Relaxed crystal structures

ScCI (C2/m), relaxed in r2SCAN+rVV10:
{"group": "C2/m", "cell": {"a": 6.946, "b": 3.701, "c": 10.047, "beta": 93.66}, "sites": [["Sc", "4i", 0.1474, 0, 0.1254], ["C", "4i", 0.4198, 0, 0.0317], ["I", "4i", 0.1739, 0, 0.6764]]}

LaSnI (C2/m), relaxed in r2SCAN+rVV10:
{"group": "C2/m", "cell": {"a": 8.859, "b": 4.432, "c": 11.327, "beta": 94.89}, "sites": [["La", "4i", 0.9933, 0, 0.1909], ["Sn", "4i", 0.3428, 0, 0.9756], ["I", "4i", 0.3298, 0, 0.3586]]}

ScSiBr (P-3m1), relaxed in r2SCAN+rVV10:
{"group": "P-3m1", "cell": {"a": 3.891, "c": 10.091}, "sites": [["Sc", "2c", 0, 0, 0.175], ["Si", "2d", "1/3", "2/3", 0.0143], ["Br", "2d", "1/3", "2/3", 0.656]]}

YCBr (C2/m), relaxed in vdW-DF-cx:
{"group": "C2/m", "cell": {"a": 6.897, "b": 3.74, "c": 9.97, "beta": 99.45}, "sites": [["Y", "4i", 0.9124, 0, 0.1485], ["C", "4i", 0.5887, 0, 0.0389], ["Br", "4i", 0.2983, 0, 0.339]]}

LaSnI (I4/mmm), relaxed in r2SCAN+rVV10:
{"group": "I4/mmm", "cell": {"a": 4.438, "c": 19.591}, "sites": [["La", "4e", 0, 0, 0.1225], ["Sn", "4c", 0, 0.5, 0], ["I", "4e", 0, 0, 0.3105]]}
